Relaxed structures: Fm-3m Pt(100) on I4/mmm Y2BiO2(001)

10 cells of Pt(100) on 5 of Y2BiO2(001), with [021] along [2-10]; the film is strained by −2.0% and −2.0% in the plane and +3.1% along its normal. The learned potential PET-MAD placed the film on the substrate, for up to three pairs of terminations. DFT then relaxed up to 6 Å on each side of the interface, with the rest of the substrate held and the rest of the film rigid, and the same atoms of each slab alone.

The interface (Bi10O20Pt60Y20), relaxed in r2SCAN+rVV10:
110
Lattice="3.8552 7.7103 0 -7.7103 3.8552 0 0 0 38.4" pbc="T T F"
Bi -3.863 3.854 7.247
Bi -0.008 3.854 7.247
Bi -3.863 7.71 7.247
Bi -0.008 7.71 7.247
Bi 3.848 7.71 7.247
Y -1.938 1.928 9.712
Y -5.793 5.783 9.712
Y -1.938 5.783 9.712
Y 1.917 5.783 9.712
Y -1.938 9.638 9.712
O -0.008 1.929 10.831
O -5.791 3.856 10.831
O -1.936 3.856 10.831
O 1.919 3.856 10.831
O -3.864 5.784 10.831
O -0.009 5.784 10.831
O -1.936 7.711 10.831
O 1.919 7.711 10.831
O -3.864 9.639 10.831
O -0.008 9.639 10.831
Y -3.866 3.858 11.918
Y -0.01 3.858 11.918
Y -3.866 7.713 11.918
Y -0.01 7.713 11.918
Y 3.845 7.713 11.918
Bi -1.928 1.928 14.128
Bi -5.783 5.783 14.128
Bi -1.928 5.783 14.128
Bi 1.928 5.783 14.128
Bi -1.928 9.638 14.128
Y -3.879 3.857 16.43
Y -3.835 7.728 16.436
Y -0.014 0.036 16.502
Y -0.001 3.864 16.471
Y 0.005 7.695 16.504
O -3.86 1.936 17.513
O -5.788 3.87 17.529
O -1.95 3.868 17.479
O -3.858 5.791 17.452
O -5.763 7.715 17.487
O -1.928 7.715 17.541
O -3.856 9.651 17.517
O 0 1.958 17.576
O -0.006 5.77 17.575
O 1.923 7.72 17.598
Y -1.929 9.653 18.646
Y -1.953 1.993 18.652
Y 1.946 5.741 18.651
Y -5.725 5.812 18.669
Y -1.991 5.764 18.668
Pt -4.035 4.379 20.926
Pt -3.681 7.118 20.942
Pt 1.327 3.649 21.084
Pt -1.333 3.999 21.075
Pt -6.77 4.751 21.147
Pt -0.944 6.743 21.163
Pt -0.545 9.408 21.168
Pt -3.315 9.795 21.172
Pt -1.726 1.293 21.317
Pt 1.722 6.345 21.331
Pt -2.538 5.57 23.044
Pt -5.182 5.923 23.041
Pt -5.561 3.248 23.125
Pt -2.152 8.249 23.132
Pt -0.159 2.478 23.176
Pt -2.882 2.911 23.152
Pt 0.151 5.162 23.184
Pt -4.833 8.585 23.162
Pt 3.304 7.461 23.252
Pt 0.551 7.893 23.255
Pt -4.035 4.417 25.141
Pt -3.682 7.078 25.144
Pt -1.72 1.331 25.202
Pt 1.346 3.606 25.171
Pt -1.355 4.033 25.17
Pt -6.712 4.77 25.173
Pt 1.717 6.311 25.204
Pt -1.003 6.726 25.176
Pt -0.582 9.439 25.183
Pt -3.276 9.768 25.183
Pt -0.195 2.471 27.18
Pt -2.894 2.856 27.18
Pt -5.593 3.242 27.18
Pt 0.19 5.169 27.18
Pt -2.509 5.555 27.18
Pt -5.207 5.941 27.18
Pt 3.274 7.483 27.18
Pt 0.576 7.868 27.18
Pt -2.123 8.254 27.18
Pt -4.822 8.639 27.18
Pt -1.738 1.314 29.201
Pt 1.346 3.627 29.201
Pt -1.353 4.012 29.201
Pt -4.051 4.398 29.201
Pt -6.75 4.784 29.201
Pt 1.731 6.326 29.201
Pt -0.967 6.711 29.201
Pt -3.666 7.097 29.201
Pt -0.582 9.41 29.201
Pt -3.28 9.795 29.201
Pt -0.195 2.472 31.173
Pt -2.894 2.858 31.173
Pt -5.593 3.243 31.173
Pt 0.19 5.171 31.173
Pt -2.509 5.556 31.173
Pt -5.207 5.942 31.173
Pt 3.274 7.484 31.173
Pt 0.576 7.87 31.173
Pt -2.123 8.255 31.173
Pt -4.822 8.64 31.173

The strained slab of Fm-3m Pt(100) alone (Pt60), relaxed in r2SCAN+rVV10:
60
Lattice="3.8552 7.7103 0 -7.7103 3.8552 0 0 0 23.04" pbc="T T F"
Pt -1.735 1.314 6.538
Pt 1.349 3.627 6.538
Pt -1.35 4.013 6.539
Pt -4.048 4.398 6.538
Pt -6.747 4.784 6.539
Pt 1.734 6.326 6.539
Pt -0.964 6.712 6.539
Pt -3.663 7.097 6.539
Pt -0.579 9.41 6.539
Pt -3.278 9.796 6.538
Pt -0.193 2.469 8.51
Pt -2.891 2.854 8.51
Pt -5.59 3.24 8.51
Pt 0.192 5.168 8.51
Pt -2.506 5.553 8.51
Pt -5.204 5.939 8.51
Pt 3.277 7.481 8.51
Pt 0.578 7.866 8.51
Pt -2.121 8.252 8.51
Pt -4.819 8.637 8.51
Pt -1.735 1.309 10.518
Pt 1.349 3.622 10.518
Pt -1.349 4.008 10.518
Pt -4.048 4.393 10.518
Pt -6.746 4.779 10.518
Pt 1.735 6.321 10.518
Pt -0.964 6.706 10.518
Pt -3.662 7.092 10.518
Pt -0.578 9.405 10.518
Pt -3.277 9.791 10.518
Pt -0.192 2.464 12.526
Pt -2.89 2.849 12.526
Pt -5.589 3.235 12.526
Pt 0.194 5.162 12.526
Pt -2.505 5.548 12.526
Pt -5.204 5.933 12.526
Pt 3.278 7.475 12.526
Pt 0.579 7.861 12.526
Pt -2.119 8.246 12.526
Pt -4.818 8.632 12.526
Pt -1.735 1.307 14.547
Pt 1.349 3.62 14.547
Pt -1.349 4.005 14.547
Pt -4.048 4.391 14.547
Pt -6.746 4.776 14.547
Pt 1.735 6.318 14.547
Pt -0.964 6.704 14.547
Pt -3.662 7.09 14.547
Pt -0.578 9.403 14.547
Pt -3.277 9.788 14.547
Pt -0.192 2.465 16.519
Pt -2.89 2.851 16.519
Pt -5.589 3.236 16.519
Pt 0.194 5.164 16.519
Pt -2.505 5.549 16.519
Pt -5.204 5.935 16.519
Pt 3.278 7.477 16.519
Pt 0.579 7.862 16.519
Pt -2.119 8.248 16.519
Pt -4.818 8.633 16.519

The interface (Bi10O20Pt60Y20), relaxed in r2SCAN+rVV10:
110
Lattice="3.8552 7.7103 0 -7.7103 3.8552 0 0 0 38.4" pbc="T T F"
Y -1.931 1.931 7.646
Y -5.786 5.787 7.646
Y -1.931 5.787 7.646
Y 1.924 5.787 7.646
Y -1.931 9.642 7.646
O -3.859 1.931 8.615
O -0.004 1.931 8.615
O -5.785 3.858 8.618
O -1.929 3.858 8.618
O 1.926 3.858 8.618
O -3.859 5.787 8.615
O -0.004 5.787 8.615
O -1.929 7.713 8.618
O 1.926 7.713 8.618
O -3.859 9.642 8.615
Y -3.86 3.856 9.842
Y -0.005 3.856 9.842
Y -3.86 7.712 9.842
Y -0.005 7.712 9.842
Y 3.85 7.712 9.842
Bi -1.928 1.928 11.904
Bi -5.783 5.783 11.904
Bi -1.928 5.783 11.904
Bi 1.928 5.783 11.904
Bi -1.928 9.638 11.904
Y -3.868 3.857 14.049
Y 0.002 3.846 14.066
Y -3.86 7.716 14.053
Y 0.014 7.706 14.062
Y 3.843 7.712 14.091
O -3.849 1.925 15.167
O -0.005 1.927 15.221
O -5.789 3.856 15.194
O -1.938 3.851 15.158
O -3.869 5.789 15.168
O 0.008 5.781 15.179
O -5.779 7.709 15.188
O -1.927 7.709 15.167
O 1.925 7.712 15.237
O -3.862 9.631 15.206
Y -1.939 5.776 16.239
Y -1.945 1.95 16.291
Y -5.778 5.79 16.28
Y 1.922 5.768 16.287
Y -1.911 9.627 16.252
Bi 0 4.014 18.335
Bi -3.846 3.888 18.373
Bi -0.219 7.784 18.513
Bi -3.683 11.224 18.565
Bi -3.855 7.584 18.66
Pt -2.074 9.018 20.337
Pt -5.582 4.027 20.5
Pt 0.221 5.931 20.451
Pt -4.806 9.461 20.508
Pt -2.486 6.309 20.69
Pt -0.622 0.653 20.83
Pt -0.217 3.218 20.806
Pt -2.844 3.626 20.788
Pt -5.265 6.69 20.755
Pt 0.643 8.694 20.818
Pt -3.244 10.566 22.638
Pt -4.488 2.479 22.714
Pt 1.358 4.459 22.693
Pt -1.339 4.845 22.744
Pt -4.057 5.177 22.742
Pt 1.747 7.068 22.731
Pt -0.971 7.502 22.68
Pt -3.648 7.921 22.675
Pt -1.751 2.111 22.823
Pt -6.718 5.574 22.778
Pt -0.572 0.544 24.744
Pt 0.196 5.965 24.746
Pt -2.505 6.366 24.732
Pt -5.192 6.744 24.738
Pt 0.557 8.645 24.744
Pt -2.135 9.044 24.719
Pt -4.807 9.425 24.726
Pt -0.184 3.276 24.756
Pt -2.906 3.655 24.759
Pt -5.594 4.022 24.751
Pt -1.738 2.105 26.751
Pt -4.437 2.491 26.751
Pt 1.346 4.418 26.751
Pt -1.352 4.804 26.751
Pt -4.051 5.189 26.751
Pt -6.75 5.575 26.751
Pt 1.732 7.117 26.751
Pt -0.967 7.502 26.751
Pt -3.666 7.888 26.751
Pt -3.28 10.587 26.751
Pt -0.582 0.563 28.772
Pt -0.197 3.261 28.772
Pt -2.895 3.647 28.772
Pt -5.594 4.032 28.772
Pt 0.189 5.96 28.772
Pt -2.51 6.346 28.772
Pt -5.208 6.731 28.772
Pt 0.575 8.659 28.772
Pt -2.124 9.044 28.772
Pt -4.823 9.43 28.772
Pt -1.738 2.107 30.744
Pt -4.436 2.492 30.744
Pt 1.346 4.42 30.744
Pt -1.352 4.805 30.744
Pt -4.051 5.191 30.744
Pt -6.75 5.576 30.744
Pt 1.732 7.118 30.744
Pt -0.967 7.504 30.744
Pt -3.665 7.889 30.744
Pt -3.28 10.588 30.744
